Relaxed structures: F-43m ThNiSn(110) on P-43m Cu3NbSe4(110)

3 cells of ThNiSn(110) on 2 of Cu3NbSe4(110), with [1-1-2] along [1-10]; the film is strained by −0.8% and −0.8% in the plane and +0.8% along its normal. The learned potential PET-MAD placed the film on the substrate, for up to three pairs of terminations. DFT then relaxed up to 6 Å on each side of the interface, with the rest of the substrate held and the rest of the film rigid, and the same atoms of each slab alone.

The interface (36 Cu, 12 Nb, 30 Ni, 48 Se, 30 Sn and 30 Th atoms), relaxed in r2SCAN+rVV10:
186
Lattice="0 7.9511 0 -11.2445 0 0 0 0 60.48" pbc="T T F"
Se -6.949 0.237 7.365
Se -1.327 0.237 7.365
Cu -8.191 2.118 7.859
Cu -2.569 2.118 7.859
Se -9.848 5.998 9.336
Se -4.226 5.998 9.336
Nb -8.432 7.944 9.335
Nb -2.81 7.944 9.335
Cu -11.239 0.035 9.383
Cu -5.616 0.035 9.383
Se -9.861 2.058 9.474
Se -4.239 2.058 9.474
Cu -8.485 5.951 11.331
Cu -2.863 5.951 11.331
Se -7.037 7.911 11.349
Se -1.414 7.911 11.349
Cu -8.393 1.959 11.394
Cu -2.77 1.959 11.394
Se -7.019 3.978 11.35
Se -1.397 3.978 11.35
Se -9.848 1.975 13.346
Se -4.226 1.975 13.346
Nb -8.433 3.976 13.346
Cu -5.622 3.976 13.346
Nb -2.811 3.976 13.346
Cu 0 3.976 13.346
Se -9.848 5.976 13.346
Se -4.226 5.976 13.346
Se -7.019 0 15.322
Se -1.397 0 15.322
Cu -8.433 1.988 15.334
Cu -2.811 1.988 15.334
Se -7.019 3.976 15.347
Se -1.397 3.976 15.347
Cu -8.433 5.963 15.334
Cu -2.811 5.963 15.334
Nb -8.433 0 17.322
Cu -5.622 0 17.322
Nb -2.811 0 17.322
Cu 0 0 17.322
Se -9.848 2 17.322
Se -4.226 2 17.322
Se -9.848 5.951 17.322
Se -4.226 5.951 17.322
Se -7.019 0 19.322
Se -1.397 0 19.322
Cu -8.433 1.988 19.31
Cu -2.811 1.988 19.31
Se -7.019 3.976 19.297
Se -1.397 3.976 19.297
Cu -8.433 5.963 19.31
Cu -2.811 5.963 19.31
Se -9.848 1.975 21.297
Se -4.226 1.975 21.297
Nb -8.433 3.976 21.297
Cu -5.622 3.976 21.297
Nb -2.811 3.976 21.297
Cu 0 3.976 21.297
Se -9.848 5.976 21.297
Se -4.226 5.976 21.297
Se -7.019 0 23.273
Se -1.397 0 23.273
Cu -8.433 1.988 23.285
Cu -2.811 1.988 23.285
Se -7.019 3.976 23.298
Se -1.397 3.976 23.298
Cu -8.433 5.963 23.285
Cu -2.811 5.963 23.285
Nb -8.433 0 25.273
Cu -5.622 0 25.273
Nb -2.811 0 25.273
Cu 0 0 25.273
Se -9.848 2 25.273
Se -4.226 2 25.273
Se -9.848 5.951 25.273
Se -4.226 5.951 25.273
Se -7.009 0.045 27.244
Cu -2.853 1.912 27.239
Cu -8.254 2.2 27.199
Cu -8.41 5.969 27.235
Cu -2.896 5.962 27.333
Se -1.407 7.901 27.28
Se -1.633 3.971 27.419
Se -6.833 4.12 27.598
Se -9.948 2.37 28.909
Se -10.071 6.217 28.973
Se -4.251 1.379 29.126
Nb -3.126 3.555 29.393
Cu -0.156 4.244 29.386
Nb -8.539 4.333 29.441
Cu -6.263 2.615 29.451
Se -3.987 5.922 29.92
Se -7.64 0.762 30.495
Se -1.264 2.556 30.78
Cu -5.388 4.285 31.034
Cu -9.141 6.813 31.1
Th -9.75 2.244 31.927
Th -5.623 7.462 31.978
Ni -6.706 2.4 32.097
Sn -4.009 2.303 32.224
Sn -7.694 4.868 32.163
Th -2.05 4.989 32.159
Sn -0.2 7.537 32.218
Ni -10.381 5.029 32.319
Ni -2.895 7.732 32.425
Sn -7.588 1.122 34.34
Ni -10.384 1.114 34.49
Th -1.965 1.099 34.453
Sn -0.057 3.733 34.462
Th -5.725 3.764 34.479
Ni -2.916 3.761 34.496
Th -9.445 6.41 34.464
Sn -3.844 6.391 34.502
Ni -6.596 6.452 34.463
Th -9.453 2.427 36.776
Ni -6.64 2.429 36.776
Sn -3.829 2.43 36.776
Ni -10.388 5.079 36.776
Sn -7.577 5.08 36.776
Th -1.956 5.077 36.776
Th -5.705 7.728 36.776
Ni -2.892 7.729 36.776
Sn -0.081 7.731 36.776
Ni -10.388 1.104 39.107
Sn -7.577 1.105 39.107
Th -1.956 1.102 39.107
Th -5.705 3.752 39.107
Ni -2.892 3.754 39.107
Sn -0.081 3.755 39.107
Th -9.453 6.402 39.107
Ni -6.64 6.404 39.107
Sn -3.829 6.405 39.107
Th -9.453 2.427 41.438
Ni -6.64 2.429 41.438
Sn -3.829 2.43 41.438
Ni -10.388 5.079 41.438
Sn -7.577 5.08 41.438
Th -1.956 5.077 41.438
Th -5.705 7.728 41.438
Ni -2.892 7.729 41.438
Sn -0.081 7.731 41.438
Ni -10.388 1.104 43.77
Sn -7.577 1.105 43.77
Th -1.956 1.102 43.77
Th -5.705 3.752 43.77
Ni -2.892 3.754 43.77
Sn -0.081 3.755 43.77
Th -9.453 6.402 43.77
Ni -6.64 6.404 43.77
Sn -3.829 6.405 43.77
Th -9.453 2.427 46.101
Ni -6.64 2.429 46.101
Sn -3.829 2.43 46.101
Ni -10.388 5.079 46.101
Sn -7.577 5.08 46.101
Th -1.956 5.077 46.101
Th -5.705 7.728 46.101
Ni -2.892 7.729 46.101
Sn -0.081 7.731 46.101
Ni -10.388 1.104 48.432
Sn -7.577 1.105 48.432
Th -1.956 1.102 48.432
Th -5.705 3.752 48.432
Ni -2.892 3.754 48.432
Sn -0.081 3.755 48.432
Th -9.453 6.402 48.432
Ni -6.64 6.404 48.432
Sn -3.829 6.405 48.432
Th -9.469 2.401 50.79
Ni -6.621 2.445 50.767
Sn -3.848 2.401 50.752
Ni -10.369 5.095 50.767
Sn -7.596 5.052 50.752
Th -1.972 5.052 50.79
Th -5.721 7.702 50.79
Ni -2.873 7.745 50.767
Sn -0.1 7.702 50.752
Ni -10.372 1.117 52.881
Ni -2.876 3.767 52.881
Ni -6.624 6.417 52.881
Th -1.994 1.037 53.025
Th -5.742 3.688 53.025
Th -9.49 6.338 53.025
Sn -7.639 1.01 53.145
Sn -0.143 3.66 53.145
Sn -3.891 6.31 53.145

The strained slab of F-43m ThNiSn(110) alone (30 Ni, 30 Sn and 30 Th atoms), relaxed in r2SCAN+rVV10:
90
Lattice="0 7.9511 0 -11.2445 0 0 0 0 34.56" pbc="T T F"
Sn -3.905 2.324 6.764
Th -9.511 2.366 6.828
Sn -7.653 4.974 6.764
Th -2.015 5.017 6.828
Sn -0.157 7.624 6.764
Th -5.763 7.667 6.828
Ni -6.681 2.383 7.085
Ni -10.43 5.034 7.085
Ni -2.933 7.684 7.085
Sn -7.617 1.066 9.134
Th -1.987 1.07 9.111
Ni -10.351 1.167 9.058
Th -5.735 3.72 9.111
Sn -0.121 3.716 9.134
Ni -2.855 3.818 9.058
Th -9.483 6.37 9.111
Sn -3.869 6.367 9.134
Ni -6.603 6.468 9.058
Th -9.464 2.423 11.451
Ni -6.651 2.425 11.451
Sn -3.84 2.426 11.451
Ni -10.399 5.075 11.451
Sn -7.588 5.077 11.451
Th -1.967 5.073 11.451
Th -5.715 7.724 11.451
Ni -2.903 7.726 11.451
Sn -0.091 7.727 11.451
Ni -10.399 1.1 13.782
Sn -7.588 1.101 13.782
Th -1.967 1.098 13.782
Th -5.715 3.748 13.782
Ni -2.903 3.75 13.782
Sn -0.091 3.751 13.782
Th -9.464 6.399 13.782
Ni -6.651 6.401 13.782
Sn -3.84 6.402 13.782
Th -9.464 2.423 16.113
Ni -6.651 2.425 16.113
Sn -3.84 2.426 16.113
Ni -10.399 5.075 16.113
Sn -7.588 5.077 16.113
Th -1.967 5.073 16.113
Th -5.715 7.724 16.113
Ni -2.903 7.726 16.113
Sn -0.091 7.727 16.113
Ni -10.399 1.1 18.444
Sn -7.588 1.101 18.444
Th -1.967 1.098 18.444
Th -5.715 3.748 18.444
Ni -2.903 3.75 18.444
Sn -0.091 3.751 18.444
Th -9.464 6.399 18.444
Ni -6.651 6.401 18.444
Sn -3.84 6.402 18.444
Th -9.464 2.423 20.776
Ni -6.651 2.425 20.776
Sn -3.84 2.426 20.776
Ni -10.399 5.075 20.776
Sn -7.588 5.077 20.776
Th -1.967 5.073 20.776
Th -5.715 7.724 20.776
Ni -2.903 7.726 20.776
Sn -0.091 7.727 20.776
Ni -10.399 1.1 23.107
Sn -7.588 1.101 23.107
Th -1.967 1.098 23.107
Th -5.715 3.748 23.107
Ni -2.903 3.75 23.107
Sn -0.091 3.751 23.107
Th -9.464 6.399 23.107
Ni -6.651 6.401 23.107
Sn -3.84 6.402 23.107
Ni -6.632 2.441 25.442
Sn -3.859 2.397 25.427
Sn -7.607 5.048 25.427
Ni -10.38 5.091 25.442
Ni -2.884 7.742 25.442
Sn -0.111 7.698 25.427
Th -9.479 2.397 25.465
Th -1.983 5.048 25.465
Th -5.731 7.698 25.465
Ni -10.383 1.113 27.556
Ni -2.887 3.763 27.556
Ni -6.635 6.413 27.556
Th -2.005 1.034 27.7
Th -5.753 3.684 27.7
Th -9.501 6.334 27.7
Sn -7.65 1.006 27.82
Sn -0.153 3.656 27.82
Sn -3.902 6.306 27.82
